Computed properties of Ca4Bi3SbO14 (C2/m)

Ca4Bi3SbO14 was built from Ca2Bi2O7 (Imma; itself a constructed crystal) by replacing 25% of the Bi by Sb in an ordered pattern.

How was it computed?
The geometry is from HSE06 (VASP, 520 eV cutoff) under symmetry constraints. Values from r2SCAN (VASP) and the machine-learned potential SevenNet-0 follow a separate relaxation.

Computing times, on virtual CPUs of a shared Intel Xeon server
Method | k-points | One run
HSE06 (VASP) | 2×2×2 | 14 min on 16 CPUs
r2SCAN (VASP) | 4×4×4 | 4.5 min on 8 CPUs
SevenNet-0 | n/a | under 1 s on 1 CPU
One run is the wall time to compute the 22-atom cell from scratch, at fixed geometry with those k-points, plus any analysis of its bands, orbitals and charges, which differs between methods. Semilocal runs correct the energies, forces and stresses of HSE06 (VASP) for a coarse k-mesh, and a single run's time leaves them out.

Spin-orbit coupling is left out of the properties listed below, though the crystal holds Bi and Sb. The HSE06 k-mesh is coarse, which can put its gap about 0.05 eV off.

What does the calculation predict?
Property | HSE06 | r2SCAN | SevenNet-0
Band gap (eV) | 2.02 | 0.93 | n/a
Formation energy (eV/atom) | −1.829 | −2.013 | −1.833
Volume per atom (Å³) | 13.76 | 13.87 | 14.37
Bulk modulus (GPa) | n/a | n/a | 111
Harmonic-mean electron mass (m_e) | n/a | 0.320 | n/a

In HSE06 the gap is indirect; the valence edge is mainly O p; the conduction edge is mainly O p and Bi s.

What is known of its stability?
At 0 K, SevenNet-0 finds no imaginary vibration at the zone centre. Its HSE06 energy of mixing from Ca2Bi2O7 and Ca2Sb2O7 in the Imma structure is +9 meV/atom.

Where are the atoms?
Monoclinic, C2/m (No. 12), with a = 12.930 Å, b = 7.550 Å, c = 7.617 Å, β = 125.5°
O 4i (0.2290, 0, 0.084), 4i (0.5896, 0, 0.317), 4i (0.0969, 0, 0.362), 8j (0.1146, 0.298, 0.055), 8j (0.3796, 0.280, 0.329)
Ca 2d (0, 1/2, 1/2), 2a (0, 0, 0), 4f (1/4, 1/4, 1/2)
Sb 2b (0, 1/2, 0)
Bi 2c (0, 0, 1/2), 4e (1/4, 1/4, 0)

Bi has 6 O at 2.05 to 2.13 Å; Sb has 6 O at 1.98 to 1.99 Å.